Relaxed structures: amorphous As8Te58S34

A learned potential made each cell by melting and quenching, and DFT then relaxed it at 0 K.

A cell of the glass, with its volume free (8 As, 34 S and 58 Te atoms), relaxed in r2SCAN+rVV10:
100
Lattice="14.6758 0 0 0 14.6758 0 0 0 14.6758" pbc="T T T"
S 7.795 3.881 0.113
As 9.774 5.024 0.325
As 5.086 14.5 0.298
Te 8.59 12.502 0.476
As 10.221 8.347 0.836
Te 3.991 2.135 0.961
S 10.572 2.068 0.993
S 11.891 6.949 1.181
Te 0.113 11.901 1.17
As 8.362 2.162 1.482
Te 14.538 4.205 1.559
Te 3.171 9.537 1.938
Te 1.623 0.722 2.004
S 10.093 11.543 2.03
Te 2.702 12.57 2.057
Te 6.6 7.089 2.514
Te 13.614 13.928 2.518
S 1.625 5.387 2.597
S 10.01 4.896 2.67
Te 5.92 9.787 2.712
Te 12.724 9.75 3.246
S 8.545 3.587 3.281
Te 0.129 7.457 3.307
S 7.114 13.392 3.387
Te 9.026 9.674 3.489
S 10.32 14.537 3.6
Te 5.376 2.198 3.945
Te 4.949 14.121 4.088
Te 11.868 2.018 4.238
S 13.477 4.152 4.243
Te 4.813 5.849 4.244
Te 2.066 8.99 4.478
Te 12.555 11.985 4.73
Te 2.24 2.405 4.808
Te 8.693 14.12 5.195
S 0.276 3.955 5.555
S 8.09 8.404 5.754
Te 1.785 12.534 5.85
Te 9.485 11.249 5.954
Te 13.29 0.683 6.131
As 11.291 7.118 6.186
S 6.359 2.246 6.292
S 9.052 6.699 6.315
S 3.273 4.075 6.352
Te 5.271 7.427 6.56
S 7.171 11.141 6.879
S 6.496 13.033 6.893
S 14.24 6.852 6.984
S 11.568 5.081 7.192
Te 2.646 0.062 7.301
Te 14.199 11.886 7.323
As 5.066 3.535 7.631
Te 1.078 8.602 7.805
Te 3.843 10.557 7.84
S 11.622 8.578 7.979
S 9.983 0.478 8.128
Te 3.091 6.742 8.236
Te 12.369 1.843 8.455
Te 0.137 3.543 8.612
As 13.168 5.768 8.684
Te 8.527 3.101 8.95
S 4.126 2.156 9.146
Te 9.589 8.993 9.192
S 11.376 12.46 9.211
Te 6.464 14.352 9.203
Te 7.263 5.596 9.326
Te 3.358 12.839 9.569
Te 5.179 8.759 9.658
Te 0.771 11.825 10.076
As 10.214 14.251 10.12
S 6.868 10.33 10.412
S 8.169 13.214 10.412
S 11.938 11.193 10.714
Te 9.255 6.838 10.813
S 0.249 7.003 10.89
S 0.618 3.342 10.953
Te 3.18 4.378 11.161
Te 14.375 14.315 11.381
Te 5.725 1.577 11.528
Te 9.192 2.879 11.616
Te 11.812 3.746 11.673
Te 12.968 7.76 11.938
Te 3.031 0.757 11.986
Te 2.733 8.887 11.981
Te 5.672 5.772 12.081
Te 5.747 11.581 12.202
Te 12.72 12.482 12.665
Te 8.77 10.532 13.144
Te 13.047 1.7 13.185
Te 1.932 5.967 13.194
S 6.677 0.376 13.496
S 1.071 9.824 13.455
S 3.519 13.661 13.53
Te 4.963 9.322 13.639
S 10.972 9.665 13.753
S 0.963 3.886 14.017
Te 10.903 0.092 14.11
S 8.667 6.979 14.525
Te 14.087 8.225 14.45
Te 4.399 6.181 14.672

A cell of the glass, with its volume free (8 As, 34 S and 58 Te atoms), relaxed in r2SCAN+rVV10:
100
Lattice="14.6935 0 0 0 14.6935 0 0 0 14.6935" pbc="T T T"
Te 12.262 4.227 0.446
As 14.055 0.984 0.523
Te 11.75 8.735 0.461
Te 7.289 5.045 0.66
Te 3.042 5.08 0.799
S 2.413 10.341 0.791
S 12.523 14.006 0.987
Te 5.34 1.555 1.346
S 1.133 0.084 1.551
Te 5.495 6.888 1.844
Te 13.466 10.553 1.781
Te 8.957 8.759 2.419
Te 12.236 6.001 2.564
Te 7.592 13.593 2.617
S 1.353 5.423 2.73
Te 3.306 9.269 2.748
S 8.663 2.305 2.75
Te 5.489 11.854 2.894
Te 9.924 12.157 2.854
Te 9.454 6.097 3
Te 0.644 7.75 2.987
Te 3.661 2.854 3.088
S 10.563 2.726 3.301
S 13.598 1.939 3.358
As 0.584 0.504 3.708
S 7.423 3.117 4.194
Te 12.964 9.356 4.199
S 14.175 13.227 4.244
Te 11.525 0.822 4.628
S 4.091 1.021 4.785
As 7.19 1.076 5.294
S 1.374 7.86 5.477
Te 9.236 8.957 5.524
S 2.731 12.817 5.498
S 3.347 7.561 5.639
Te 10.163 11.626 5.557
Te 5.758 11.094 5.772
S 9.308 0.477 5.955
Te 0.884 4.618 5.977
S 11.231 7.846 6.211
Te 3.952 5.089 6.322
Te 6.602 6.197 6.263
As 0.616 13.35 6.251
Te 9.812 4.237 6.378
As 2.977 10.932 6.65
S 6.108 13.275 6.741
Te 12.237 2.905 6.815
Te 4.107 1.839 7.039
Te 0.901 2.089 7.03
S 0.249 11.28 7.117
S 12.148 13.721 7.063
S 6.658 1.733 7.387
Te 14.083 6.277 7.832
Te 10.934 0.449 8.443
S 7.609 10.81 8.505
As 7.634 13.065 8.467
Te 11.904 10.739 8.595
S 3.61 11.66 8.722
Te 9.659 5.182 8.907
Te 7.125 6.875 8.914
Te 11.011 7.945 8.868
Te 2.297 13.588 9.238
Te 13.014 4.256 9.364
Te 4.546 8.318 9.374
Te 14.589 11.967 9.562
Te 5.749 3.948 9.895
Te 1.377 2.978 10.005
Te 0.726 8.145 10.116
S 10.607 11.93 10.193
S 6.263 13.614 10.304
Te 12.765 0.4 10.52
Te 3.896 2.022 10.744
Te 8.55 10.512 10.747
Te 8.964 2.757 11.025
Te 2.824 6.503 11.07
Te 5.61 9.961 11.347
S 10.599 7.783 11.452
Te 1.847 10.282 11.727
S 5.62 5.535 11.785
As 7.895 13.488 11.828
Te 11.547 2.512 11.924
As 12.33 6.603 12.149
Te 0.637 4.579 12.444
Te 13.655 11.548 12.794
S 0.207 0.314 13.137
Te 7.744 1.163 13.237
S 0.865 13.114 13.256
Te 11.649 13.422 13.516
S 10.937 5.496 13.597
S 13.445 8.052 13.563
S 7.107 12.3 13.618
Te 5.325 3.966 13.675
Te 2.691 8.504 13.741
Te 5.624 8.5 13.955
Te 9.81 10.537 13.986
S 1.661 3.368 14.23
S 4.197 0.089 14.372
Te 4.779 12.461 14.408
S 8.551 8.42 14.469
S 9.586 0.781 14.558

A cell of the glass, with its volume free (8 As, 34 S and 58 Te atoms), relaxed in r2SCAN+rVV10:
100
Lattice="14.8122 0 0 0 14.8122 0 0 0 14.8122" pbc="T T T"
Te 11.984 0.137 0.016
Te 3.498 7.076 0.19
S 0.819 9.523 0.516
As 9.381 4.458 0.687
Te 6.308 12.815 0.853
Te 7.579 7.92 1.077
S 10.133 2.4 1.154
Te 4.716 10.59 1.255
S 14.449 14 1.261
Te 5.941 1.944 1.525
S 14.215 8.497 1.587
Te 0.065 4.764 1.738
S 11.118 5.616 1.708
Te 0.488 1.329 1.897
Te 10.472 12.399 2.104
S 3.677 2.514 2.319
S 6.587 6.152 2.436
S 2.75 7.811 2.437
Te 9.894 8.479 2.433
As 0.694 7.11 2.969
S 9.098 10.708 3.179
Te 2.777 11.528 3.178
Te 8.908 0.566 3.409
As 11.346 4.251 3.527
S 3.666 4.137 3.566
S 13.662 4.254 3.799
S 4.56 12.85 4.146
Te 12.106 0.829 4.337
Te 12.147 12.82 4.332
Te 8.016 3.084 4.384
Te 0.134 0.917 4.64
Te 12.59 9.483 4.571
Te 7.228 6.483 4.765
Te 7.796 13.381 4.904
As 3.414 14.59 5.148
S 5.215 1.244 5.166
S 10.903 5.61 5.284
Te 0.721 12.494 5.315
Te 0.467 9.749 5.36
As 3.145 3.151 5.599
S 3.357 7.162 5.614
Te 5.435 8.349 5.695
Te 13.147 6.109 6.145
S 1.496 4.699 6.3
Te 9.672 12.611 6.821
S 4.666 4.21 6.938
Te 11.118 9.426 6.904
Te 8.267 2.621 7.119
S 3.515 14.173 7.318
As 3.095 5.794 7.436
Te 5.938 0.843 7.52
Te 11.484 1.294 7.492
S 12.186 7.349 7.939
Te 14.212 0.78 7.976
Te 7.749 6.081 8.09
Te 3.998 10.921 8.077
Te 7.66 12.023 8.621
Te 12.639 11.74 8.881
Te 8.055 8.688 8.998
S 14.557 10.224 9
Te 10.139 5.147 9.099
S 13.141 4.292 9.346
Te 1.915 12.409 9.275
As 0.241 5.502 9.391
Te 3.99 8.606 9.534
Te 5.097 3.121 10.006
S 1.31 3.688 10.245
Te 13.79 13.95 10.173
Te 7.17 14.304 10.192
Te 8.815 2.999 10.342
Te 11.083 1.41 10.4
S 3.212 14.003 10.674
As 14.074 2.771 10.768
Te 10.847 9.093 10.97
Te 6.242 8.821 11.113
S 5.307 5.236 11.208
Te 1.004 10.592 11.18
S 0.02 6.839 11.251
Te 4.767 12.542 11.803
Te 9.509 13.59 11.765
Te 3.109 5.905 12.018
Te 5.529 1.533 12.337
S 8.748 5.803 12.527
Te 13.012 6.011 12.612
S 12.73 9.333 12.571
S 8.222 11.585 12.696
S 13.629 3.683 12.84
S 3.082 11.261 12.947
Te 9.191 8.15 12.983
Te 12.301 12.746 13.168
Te 1.259 1.745 13.435
S 10.224 4.684 13.377
S 1.538 8.268 13.933
Te 9.314 0.789 13.992
Te 6.438 3.478 14.126
Te 2.467 4.223 14.227
S 2.847 0.01 14.321
Te 1.398 12.955 14.407
Te 11.782 10.394 14.601
S 8.196 11.589 14.715

A cell of the glass, with its volume free (8 As, 34 S and 58 Te atoms), relaxed in r2SCAN+rVV10:
100
Lattice="14.6431 0 0 0 14.6431 0 0 0 14.6431" pbc="T T T"
Te 4.527 9.311 0.071
Te 4.007 13.16 0.246
As 10.137 1.643 0.276
Te 5.451 6.702 0.296
Te 1.579 8.757 0.273
Te 0.997 1.642 0.387
S 9.329 10.445 0.463
Te 13.286 8.505 0.815
S 9.841 14.123 0.778
Te 12.768 3.457 1.048
Te 0.069 5.44 1.095
S 4.168 2.411 1.872
Te 12.702 13.521 2.044
Te 7.512 14.11 2.04
S 3.901 6.012 2.095
Te 7.47 10.509 2.151
Te 10.684 4.906 2.296
Te 7.554 7.724 2.669
Te 7.425 4.019 2.847
S 13.701 10.301 3.005
Te 4.753 13.5 2.951
Te 1.603 1.015 3.078
As 4.769 4.126 3.062
Te 0.41 13.148 3.445
Te 2.271 9.398 3.584
S 5.053 11.285 3.73
S 10.606 1.556 3.827
Te 14.385 4.16 3.825
Te 11.077 9.148 3.795
S 12.393 0.625 3.862
Te 9.973 11.67 4.24
As 14.501 8.681 4.342
Te 12.116 5.807 4.508
S 9.23 7.778 4.546
S 7.497 5.003 5.056
Te 3.983 7.842 5.088
S 9.317 0.626 5.162
S 1.199 5.341 5.308
Te 3.429 3.338 5.76
S 5.431 1.889 5.856
S 3.086 13.971 5.999
Te 3.331 11.314 6.208
S 7.363 9.72 6.26
S 0.097 9.897 6.268
Te 11.745 12.489 6.26
S 7.281 13.113 6.289
As 0.478 1.375 6.538
Te 7.185 3.303 6.831
S 10.022 1.135 7.015
S 6.744 7.933 6.961
S 13.329 2.648 7.113
S 3.547 8.986 7.193
Te 12.559 10.076 7.281
Te 14.622 6.28 7.44
Te 6.058 11.527 7.453
S 2.157 2.456 7.67
Te 10.116 4.513 7.918
Te 5.021 5.016 7.979
S 0.211 14.283 7.98
As 2.569 14.036 8.163
Te 9.198 13.631 8.447
S 2.562 11.756 8.512
Te 10.117 7.116 8.797
Te 14.112 3.984 9.008
As 7.598 7.914 9.08
S 5.482 14.016 9.354
S 3.153 6.297 9.472
S 6.677 5.905 9.727
S 13.879 7.173 9.813
Te 0.836 8.958 9.787
Te 8.144 11.233 9.81
Te 7.479 1.465 9.891
Te 11.594 13.867 9.981
Te 9.765 3.127 10.318
Te 13.659 11.004 10.316
S 5.067 9.013 10.611
Te 14.415 1.274 10.68
Te 2.625 1.58 11.112
Te 5.471 3.073 11.131
As 4.677 6.885 11.063
Te 1.767 4.556 11.271
Te 5.178 12.709 11.276
Te 10.208 10.441 11.563
Te 2.375 13.328 11.808
Te 2.919 9.057 12.245
Te 14.12 3.344 12.494
Te 10.599 13.513 12.546
Te 11.148 5.607 12.675
S 14.285 11.214 12.764
S 11.229 1.288 12.994
S 7.844 7.909 13.049
Te 13.63 6.909 13.089
As 8.129 10.181 13.222
S 8.422 2.442 13.55
Te 4.789 2.578 13.834
Te 6.611 13.686 13.959
Te 0.175 13.895 14.016
Te 12.341 10.88 14.131
S 7.003 3.566 14.476
Te 9.513 6.811 14.539

A cell of the glass, with its volume free (8 As, 34 S and 58 Te atoms), relaxed in r2SCAN+rVV10:
100
Lattice="14.7119 0 0 0 14.7119 0 0 0 14.7119" pbc="T T T"
Te 11.527 7.354 0.133
Te 6.525 1.58 0.279
Te 2.528 1.399 0.39
S 6.284 5.079 0.546
S 1.41 11.205 0.554
Te 1.483 5.062 0.921
S 12.519 10.093 1.02
Te 7.641 11.905 1.008
Te 11.372 12.913 1.141
S 10.914 0.642 1.375
Te 5.168 13.046 1.382
Te 2.555 9.611 1.845
Te 14.3 13.267 2.293
Te 7.046 9.525 2.457
Te 14.684 6.827 2.603
Te 9.729 6.391 2.719
Te 14.554 2.627 2.805
S 1.924 13.951 2.76
Te 3.31 4.296 2.897
Te 9.659 9.17 3.334
Te 4.685 6.602 3.399
Te 10.057 12.514 3.577
Te 7.831 1.103 3.832
S 4.063 1.249 3.908
Te 13.093 0.359 4.1
Te 13.953 4.761 4.435
S 2.666 13.005 4.418
S 8.239 5.448 4.5
Te 13.125 8.901 4.557
As 5.696 2.592 4.773
Te 0.349 10.877 4.77
Te 6.624 13.328 4.825
S 12.015 12.593 4.949
Te 11.282 2.9 4.953
Te 2.872 7.718 5.215
Te 5.106 10.572 5.184
As 3.518 -0.001 5.734
S 1.64 1.22 6.218
Te 9.294 1.359 6.284
Te 9.66 4.797 6.35
S 10.235 7.294 6.307
S 6.698 9.162 6.337
Te 1.55 4.847 6.658
S 5.672 2.038 6.863
Te 8.613 10.618 6.853
Te 14.605 14.421 6.899
S 5.487 5.729 7.143
Te 13.739 7.506 7.079
S 3.635 11.307 7.07
Te 1.574 9.978 7.203
Te 6.796 14.149 7.465
Te 10.981 13.289 7.613
As 4.029 7.373 7.652
S 11.377 7.895 7.824
Te 14.447 3.526 8.276
S 7.557 11.912 8.505
S 2.407 6.117 8.608
As 6.969 6.446 8.745
S 11.804 11.311 8.78
S 0.9 13.246 8.806
S 10.254 1.672 8.899
S 7.845 4.372 9.21
Te 3.588 2.809 9.342
S 9.78 14.501 9.479
Te 3.788 0.122 9.689
Te 11.142 5.246 9.739
Te 13.823 6.018 9.744
S 7.138 1.475 10.081
S 5.487 6.655 10.407
S 0.609 9.354 10.353
As 0.299 14.702 10.421
Te 4.292 10.582 10.459
S 12.812 14.286 10.567
As 12.818 11.981 10.721
Te 11.879 2.825 10.91
As 6.525 3.582 10.873
S 5.924 0.168 11.024
Te 13.104 8.766 10.993
S 2.406 3.389 11.432
Te 9.613 10.16 11.518
Te 7.146 7.617 12.027
S 1.146 13.265 12.024
S 10.935 12.123 12.06
Te 2.378 8.754 12.173
S 8.298 4.063 12.361
Te 5.869 10.414 12.661
Te 4.127 2.408 12.97
Te 13.129 4.271 13.105
Te 4.3 12.753 13.47
Te 8.104 14.555 13.495
Te 4.572 5.17 13.588
S 14.602 13.585 13.581
Te 10.463 1.24 13.816
Te 0.022 1.311 14.013
Te 0.472 7.625 14.009
Te 9.336 8.994 13.992
Te 14.079 10.258 14.001
As 8.031 3.775 14.536
S 11.273 4.921 14.502
Te 4.423 8.622 14.546

A cell of the glass, with its volume free (8 As, 34 S and 58 Te atoms), relaxed in r2SCAN+rVV10:
100
Lattice="14.614 0 0 0 14.614 0 0 0 14.614" pbc="T T T"
Te 0.866 6.35 0.008
Te 7.857 13.844 0.026
Te 4.741 11.103 0.145
S 3.277 5.978 0.31
As 10.672 3.813 0.81
S 0.222 9.642 0.842
S 1.258 2.776 1.102
Te 7.368 11.32 1.073
Te 7.528 4.817 1.246
S 12.658 4.623 1.32
S 10.85 1.554 1.413
S 13.586 13.931 1.62
Te 4.973 0.191 1.695
Te 12.472 10.61 1.652
Te 2.385 13.892 1.996
Te 13.147 1.574 2.153
S 8.749 8.322 2.44
S 10.08 11.585 2.427
S 9.55 4.695 2.576
Te 11.915 8.044 2.622
Te 1.82 10.138 2.572
Te 6.274 8.189 2.682
Te 5.675 3.555 2.775
Te 0.617 4.321 3.172
S 1.79 8.134 3.883
As 9.179 10.052 3.903
Te 9.621 14.058 3.955
Te 14.019 12.891 4.203
Te 4.475 5.498 4.444
Te 5.465 14.403 4.447
S 11.12 9.315 4.731
Te 4.966 10.879 4.794
Te 2.735 13.847 4.822
Te 2.634 3.44 4.864
Te 12.596 0.594 5.047
As 11.981 5.718 5.016
S 5.994 8.678 5.055
S 14.255 5.781 5.226
S 11.591 3.568 5.292
S 8.913 6.725 5.495
Te 8.544 1.471 5.657
Te 0.16 8.344 5.703
Te 7.574 4.602 5.927
S 1.268 10.69 5.999
S 14.558 1.6 6.148
Te 8.909 12.367 6.251
S 14.536 12.054 6.64
S 5.961 2.868 7.158
S 11.851 6.459 7.227
Te 3.865 11.061 7.335
Te 13.302 3.186 7.51
Te 11.911 10.404 7.546
As 9.642 6.759 7.615
Te 5.964 14.143 7.63
Te 11.166 13.388 7.683
Te 9.97 1.479 8.045
S 2.926 7.553 7.977
S 8.732 4.609 8.054
Te 9.224 10.002 8.116
Te 1.95 5.401 8.312
S 5.928 11.84 8.442
Te 3.466 0.379 8.463
S 4.865 3.951 8.484
S 6.474 7.113 8.596
Te 13.905 14.28 9.436
Te 0.751 9.625 9.452
As 4.601 7.954 9.572
Te 0.297 2.264 9.728
As 6.292 5.207 9.852
Te 7.488 1.104 10.001
Te 14.42 5.9 9.983
Te 12.989 10.824 10.218
Te 10.627 6.01 10.667
Te 9.467 12.313 10.838
S 4.433 6.125 10.891
Te 2.965 11.553 10.855
Te 4.652 1.181 10.959
S 10.954 2.446 11.144
Te 9.354 8.911 11.47
S 12.681 14.313 11.501
Te 7.136 10.765 11.614
Te 0.846 7.845 11.747
S 11.725 4.155 11.864
Te 8.704 2.329 12.305
Te 4.938 13.116 12.378
Te 8.412 6.494 12.487
S 2.229 3.582 12.614
Te 0.938 0.109 12.667
Te 14.016 12.39 12.828
Te 4.99 8.832 13.016
S 5.582 4.064 13.126
Te 1.73 10.616 13.218
S 6.045 2.072 13.299
Te 10.21 13.219 13.367
Te 11.407 9.714 13.621
As 0.361 3.789 13.897
S 2.897 14.309 13.883
S 6.556 7.599 14.274
As 3.64 3.779 14.394
Te 12.052 7.073 14.405
